Relaxed point defects in PtGe64 (R-3m)

Each is one defect in a periodic cell, named by the atoms that it adds and removes. Nearby atoms may have rearranged, and its site needn't be the most stable one. Unless it was free, the lattice is the bulk crystal's, which may come from another functional.

One interstitial Co atom (CoGe64Pt, charge +2, atomic moments summing to 1.1 μB), loosely relaxed in r2SCAN:
66
Lattice="-8.0598 -4.6533 -6.5814 -8.0598 4.6533 6.5814 0 9.3066 -6.5814" pbc="T T T"
Ge -8.064 2.313 -10.26
Ge -10.098 5.826 -10.225
Ge -5.991 5.807 -10.222
Ge -8.05 4.654 -9.492
Ge -8.054 -2.207 -7.129
Ge -2.13 8.169 -7.065
Ge -10.104 1.2 -7.002
Ge -6.061 1.194 -7.013
Ge -12.065 4.611 -6.978
Ge -4.014 4.637 -6.98
Ge -8.058 4.669 -7.031
Ge -13.94 8.012 -7.026
Ge -10.07 8.15 -6.964
Ge -6.025 8.12 -6.976
Pt -7.976 -4.563 -6.537
Ge -6.061 3.519 -6.201
Ge -8.052 6.978 -6.163
Ge -7.997 -0.022 -6.064
Ge -10.037 3.509 -6.142
Ge -11.994 6.891 -6.071
Ge -4.037 6.939 -6.111
Ge -14.103 3.506 -3.761
Ge -6.076 3.498 -3.753
Ge -2.02 3.503 -3.756
Ge -12.091 0.003 -3.673
Ge -4.051 -0.003 -3.726
Ge -10.057 3.482 -3.69
Ge -8.065 6.978 -3.707
Ge -4.024 6.982 -3.665
Ge -10.081 10.477 -3.719
Ge -6.015 10.466 -3.695
Ge -8.048 -0.023 -3.618
Ge -12.08 6.967 -3.626
Ge -4.052 2.342 -2.972
Ge -12.1 2.346 -2.927
Ge -8.047 2.324 -2.866
Ge -14.118 5.798 -2.879
Ge -6.05 5.808 -2.903
Ge -2.014 5.803 -2.877
Ge -8.055 9.317 -2.939
Ge -10.083 -1.161 -2.835
Ge -6.019 -1.175 -2.844
Ge -10.055 5.8 -2.849
Ge -12.049 9.298 -2.837
Ge -4.028 9.299 -2.839
Ge -12.069 2.393 -0.478
Ge -4.199 2.446 -0.528
Ge -6.125 5.867 -0.453
Ge -8.073 9.291 -0.491
Ge -8.046 2.331 -0.408
Ge -10.075 5.808 -0.396
Co -2.111 3.509 -0.041
Ge -6.042 1.119 0.437
Ge -10.079 1.169 0.409
Ge -8.067 4.639 0.446
Ge -12.114 4.678 0.408
Ge -10.063 8.143 0.382
Ge -6.055 8.182 0.378
Ge -13.823 1.026 0.519
Ge -2.144 1.174 0.493
Ge -4.164 4.735 0.463
Ge -8.034 11.557 0.46
Ge -8.046 4.638 2.91
Ge -8.053 7.001 3.602
Ge -10.097 3.5 3.656
Ge -6.016 3.471 3.7

One interstitial Fe atom (FeGe64Pt, charge +2, atomic moments summing to 3.6 μB), loosely relaxed in r2SCAN:
66
Lattice="-8.0598 -4.6533 -6.5814 -8.0598 4.6533 6.5814 0 9.3066 -6.5814" pbc="T T T"
Ge -8.061 2.284 -10.287
Ge -10.183 5.817 -10.197
Ge -5.937 5.817 -10.196
Ge -8.061 4.627 -9.491
Ge -8.063 -2.12 -7.115
Ge -10.102 1.196 -6.99
Ge -6.019 1.197 -6.99
Ge -12.097 4.647 -6.967
Ge -4.022 4.648 -6.966
Ge -8.06 4.672 -7.02
Ge -14.041 8.042 -7.032
Ge -2.079 8.045 -7.03
Ge -10.069 8.157 -6.962
Ge -6.052 8.157 -6.962
Pt -8.057 -4.502 -6.47
Ge -10.067 3.516 -6.185
Ge -6.053 3.517 -6.185
Ge -8.06 6.982 -6.168
Ge -8.06 0.122 -6.145
Ge -12.049 6.954 -6.122
Ge -4.07 6.956 -6.121
Fe -8.059 -2.458 -4.603
Ge -12.102 0.009 -3.724
Ge -8.06 -0.018 -3.678
Ge -4.019 0.009 -3.724
Ge -14.104 3.507 -3.738
Ge -10.064 3.491 -3.727
Ge -6.056 3.491 -3.727
Ge -2.016 3.506 -3.738
Ge -12.083 6.951 -3.672
Ge -8.061 6.963 -3.711
Ge -4.038 6.95 -3.671
Ge -10.069 10.476 -3.726
Ge -6.052 10.475 -3.726
Ge -12.094 2.341 -2.938
Ge -8.06 2.345 -2.865
Ge -4.028 2.341 -2.938
Ge -14.104 5.809 -2.862
Ge -10.059 5.804 -2.864
Ge -6.063 5.804 -2.864
Ge -2.017 5.808 -2.861
Ge -8.061 9.294 -2.93
Ge -10.122 -1.147 -2.835
Ge -5.999 -1.146 -2.835
Ge -12.006 9.256 -2.83
Ge -4.114 9.256 -2.832
Ge -12.033 2.394 -0.485
Ge -4.088 2.394 -0.485
Ge -8.06 9.244 -0.482
Ge -8.061 2.338 -0.404
Ge -10.065 5.814 -0.405
Ge -6.055 5.815 -0.405
Ge -10.074 1.176 0.403
Ge -6.047 1.176 0.403
Ge -12.086 4.681 0.406
Ge -8.06 4.66 0.427
Ge -4.035 4.68 0.406
Ge -10.068 8.137 0.394
Ge -6.052 8.137 0.393
Ge -8.061 11.515 0.423
Ge -13.904 1.167 0.479
Ge -2.211 1.172 0.477
Ge -8.06 4.631 2.896
Ge -8.06 6.986 3.607
Ge -10.092 3.48 3.687
Ge -6.029 3.48 3.686

One interstitial Fe atom (FeGe64Pt, charge +4, atomic moments summing to 2.2 μB), loosely relaxed in r2SCAN:
66
Lattice="-8.0598 -4.6533 -6.5814 -8.0598 4.6533 6.5814 0 9.3066 -6.5814" pbc="T T T"
Ge -8.066 2.306 -10.272
Ge -10.16 5.824 -10.157
Ge -5.96 5.82 -10.175
Ge -8.058 4.623 -9.451
Ge -7.992 -2.109 -7.136
Ge -14.025 8.044 -7.051
Ge -10.109 1.193 -6.991
Ge -6.025 1.201 -6.985
Ge -12.086 4.635 -6.963
Ge -4.022 4.639 -6.959
Ge -8.056 4.674 -6.982
Ge -2.12 8.078 -7.04
Ge -10.079 8.171 -6.957
Ge -6.054 8.165 -6.968
Pt -8.063 -4.483 -6.569
Ge -10.063 3.504 -6.173
Ge -6.047 3.512 -6.169
Ge -8.065 6.988 -6.169
Ge -8.068 0.124 -6.14
Ge -12.042 6.931 -6.119
Ge -4.089 6.935 -6.118
Fe -8.075 -2.505 -4.661
Ge -12.103 0.013 -3.725
Ge -8.068 -0.024 -3.671
Ge -4.025 0.013 -3.726
Ge -14.091 3.521 -3.742
Ge -10.066 3.493 -3.709
Ge -6.043 3.49 -3.704
Ge -2.015 3.513 -3.73
Ge -12.096 6.955 -3.663
Ge -8.063 6.972 -3.708
Ge -4.036 6.951 -3.664
Ge -10.068 10.476 -3.717
Ge -6.047 10.47 -3.725
Ge -12.097 2.333 -2.94
Ge -8.057 2.341 -2.874
Ge -4.012 2.33 -2.93
Ge -14.114 5.809 -2.864
Ge -10.062 5.806 -2.874
Ge -6.068 5.803 -2.87
Ge -2.015 5.806 -2.866
Ge -8.058 9.295 -2.932
Ge -10.126 -1.135 -2.835
Ge -6.006 -1.139 -2.849
Ge -4.11 9.248 -2.837
Ge -12.007 9.253 -2.834
Ge -12.05 2.407 -0.478
Ge -4.062 2.406 -0.468
Ge -8.06 9.274 -0.476
Ge -8.056 2.348 -0.41
Ge -10.068 5.818 -0.41
Ge -6.066 5.825 -0.407
Ge -10.073 1.18 0.406
Ge -6.039 1.173 0.399
Ge -12.089 4.688 0.401
Ge -8.065 4.66 0.417
Ge -4.048 4.691 0.402
Ge -10.057 8.135 0.389
Ge -6.055 8.144 0.382
Ge -8.082 11.549 0.438
Ge -13.863 1.079 0.496
Ge -2.228 1.121 0.512
Ge -8.064 4.628 2.891
Ge -8.046 6.98 3.582
Ge -10.1 3.482 3.669
Ge -6.028 3.476 3.66

One interstitial Fe atom (FeGe64Pt, atomic moments summing to 2.1 μB), loosely relaxed in r2SCAN:
66
Lattice="-8.0598 -4.6533 -6.5814 -8.0598 4.6533 6.5814 0 9.3066 -6.5814" pbc="T T T"
Ge -8.033 2.299 -10.286
Ge -5.999 5.799 -10.266
Ge -10.112 5.739 -10.199
Ge -8.028 4.632 -9.479
Ge -8.332 -2.007 -7.058
Ge -2.025 8.032 -7.09
Ge -10.034 8.153 -7.079
Ge -9.959 1.046 -6.971
Ge -5.874 1.268 -7.046
Ge -12.082 4.6 -6.952
Ge -8.071 4.623 -7.019
Ge -4.011 4.683 -6.995
Ge -13.982 8.046 -6.977
Ge -6.001 8.124 -6.972
Ge -10.064 3.406 -6.197
Ge -6.028 3.551 -6.181
Ge -11.966 6.921 -6.165
Ge -8.04 6.97 -6.228
Ge -7.793 0.141 -6.097
Ge -4.001 6.98 -6.104
Fe -10.293 -1.099 -5.788
Ge -2.023 3.502 -3.779
Ge -8.054 6.965 -3.762
Ge -10.072 10.442 -3.751
Ge -12.133 -0.027 -3.726
Ge -7.964 0.002 -3.662
Ge -4.01 -0.014 -3.738
Ge -14.104 3.485 -3.713
Ge -10.063 3.465 -3.734
Ge -6.045 3.469 -3.726
Ge -12.027 6.979 -3.705
Ge -6.046 10.462 -3.718
Ge -3.979 6.971 -3.645
Ge -10.051 -1.172 -2.995
Ge -12.087 2.311 -2.92
Ge -8.06 2.337 -2.861
Ge -4.018 2.321 -2.941
Ge -14.055 5.823 -2.916
Ge -10.035 5.789 -2.886
Ge -6.036 5.811 -2.935
Ge -12.059 9.304 -2.865
Ge -8.054 9.289 -2.931
Ge -5.975 -1.19 -2.845
Ge -1.96 5.783 -2.85
Ge -4.074 9.289 -2.81
Ge -12.125 2.341 -0.465
Ge -4.199 2.36 -0.493
Ge -6.131 5.885 -0.481
Ge -8.069 9.292 -0.47
Ge -8.119 2.341 -0.401
Ge -10.022 5.802 -0.422
Pt -0.13 0.278 -0.064
Ge -6.127 1.145 0.404
Ge -10.128 1.151 0.373
Ge -12.029 4.658 0.385
Ge -4.219 4.709 0.401
Ge -10.079 8.145 0.36
Ge -6.069 8.171 0.416
Ge -7.989 11.581 0.426
Ge -14.018 1.101 0.461
Ge -8.041 4.659 0.458
Ge -2.332 1.147 0.551
Ge -8.031 4.679 2.938
Ge -10.065 3.46 3.628
Ge -6.034 3.458 3.738
Ge -8.091 7.051 3.675

One interstitial Fe atom (FeGe64Pt, charge +1, atomic moments summing to 2.9 μB), relaxed in r2SCAN:
66
Lattice="-8.0598 -4.6533 -6.5814 -8.0598 4.6533 6.5814 0 9.3066 -6.5814" pbc="T T T"
Pt -8.055 4.789 -12.943
Ge -8.061 2.324 -10.283
Ge -10.25 5.835 -10.263
Ge -5.869 5.835 -10.261
Ge -8.06 4.707 -9.546
Ge -8.061 4.693 -7.066
Ge -8.061 -2.146 -7.032
Ge -10.096 1.196 -6.987
Ge -6.026 1.198 -6.987
Ge -14.059 8.032 -7.037
Ge -2.062 8.038 -7.034
Ge -10.075 8.152 -6.97
Ge -6.046 8.151 -6.97
Ge -12.103 4.644 -6.943
Ge -4.017 4.645 -6.942
Ge -10.053 3.522 -6.199
Ge -6.068 3.524 -6.199
Ge -8.061 6.989 -6.172
Ge -8.06 0.115 -6.136
Ge -12.063 6.964 -6.124
Ge -4.058 6.965 -6.125
Fe -8.059 -2.479 -4.505
Ge -12.107 0.009 -3.726
Ge -8.06 -0.029 -3.674
Ge -4.013 0.01 -3.726
Ge -14.129 3.503 -3.724
Ge -10.052 3.492 -3.739
Ge -6.069 3.493 -3.739
Ge -1.992 3.504 -3.723
Ge -12.086 6.951 -3.671
Ge -8.061 6.972 -3.711
Ge -4.035 6.951 -3.671
Ge -10.083 10.469 -3.73
Ge -6.037 10.468 -3.731
Ge -12.092 2.353 -2.96
Ge -4.029 2.353 -2.959
Ge -8.06 2.332 -2.862
Ge -14.114 5.817 -2.862
Ge -10.06 5.805 -2.869
Ge -6.062 5.805 -2.869
Ge -2.007 5.817 -2.861
Ge -8.06 9.31 -2.942
Ge -10.129 -1.15 -2.844
Ge -5.991 -1.15 -2.844
Ge -12.013 9.251 -2.804
Ge -4.107 9.25 -2.805
Ge -12.019 2.391 -0.511
Ge -4.101 2.39 -0.511
Ge -8.061 9.234 -0.489
Ge -8.06 2.333 -0.398
Ge -10.067 5.808 -0.406
Ge -6.054 5.808 -0.407
Ge -10.074 1.175 0.393
Ge -6.045 1.173 0.393
Ge -2.243 1.162 0.448
Ge -12.09 4.671 0.401
Ge -8.06 4.658 0.432
Ge -4.032 4.671 0.401
Ge -10.06 8.128 0.406
Ge -6.06 8.129 0.405
Ge -8.062 11.5 0.42
Ge -13.869 1.154 0.451
Ge -8.061 4.642 2.903
Ge -10.085 3.473 3.687
Ge -6.036 3.472 3.685
Ge -8.06 6.983 3.685

One interstitial Fe atom (FeGe64Pt, charge +3, atomic moments summing to 2.9 μB), loosely relaxed in r2SCAN:
66
Lattice="-8.0598 -4.6533 -6.5814 -8.0598 4.6533 6.5814 0 9.3066 -6.5814" pbc="T T T"
Ge -8.06 2.293 -10.275
Ge -10.184 5.814 -10.185
Ge -5.936 5.814 -10.186
Ge -8.06 4.626 -9.481
Ge -8.061 -2.113 -7.117
Ge -10.105 1.2 -6.993
Ge -6.016 1.2 -6.993
Ge -12.095 4.631 -6.958
Ge -4.025 4.631 -6.958
Ge -8.06 4.679 -7.017
Ge -14.02 8.054 -7.047
Ge -2.1 8.055 -7.048
Ge -10.073 8.162 -6.975
Ge -6.047 8.162 -6.975
Pt -8.06 -4.473 -6.519
Ge -10.06 3.514 -6.172
Ge -6.061 3.514 -6.172
Ge -8.06 6.986 -6.168
Ge -8.06 0.13 -6.138
Ge -12.041 6.933 -6.117
Ge -4.08 6.933 -6.117
Fe -8.061 -2.481 -4.622
Ge -12.101 0.016 -3.728
Ge -8.06 -0.016 -3.679
Ge -4.019 0.016 -3.728
Ge -14.103 3.514 -3.74
Ge -10.062 3.493 -3.719
Ge -6.058 3.493 -3.719
Ge -2.017 3.514 -3.74
Ge -12.083 6.954 -3.671
Ge -8.06 6.974 -3.714
Ge -4.037 6.953 -3.671
Ge -10.075 10.477 -3.727
Ge -6.045 10.477 -3.727
Ge -12.097 2.341 -2.937
Ge -8.06 2.342 -2.857
Ge -4.023 2.342 -2.937
Ge -14.102 5.807 -2.86
Ge -10.055 5.805 -2.867
Ge -6.066 5.804 -2.867
Ge -2.018 5.807 -2.86
Ge -8.061 9.302 -2.936
Ge -10.122 -1.142 -2.847
Ge -5.998 -1.142 -2.847
Ge -12 9.248 -2.816
Ge -4.12 9.248 -2.816
Ge -12.051 2.411 -0.487
Ge -4.069 2.411 -0.488
Ge -8.06 9.269 -0.489
Ge -8.06 2.343 -0.405
Ge -10.061 5.819 -0.413
Ge -6.059 5.818 -0.413
Ge -10.083 1.172 0.405
Ge -6.038 1.173 0.406
Ge -12.081 4.692 0.409
Ge -8.06 4.661 0.423
Ge -4.04 4.691 0.409
Ge -10.057 8.137 0.395
Ge -6.064 8.137 0.395
Ge -8.06 11.54 0.444
Ge -13.855 1.088 0.505
Ge -2.265 1.089 0.506
Ge -8.06 4.635 2.888
Ge -8.06 6.984 3.61
Ge -10.093 3.484 3.673
Ge -6.028 3.484 3.673
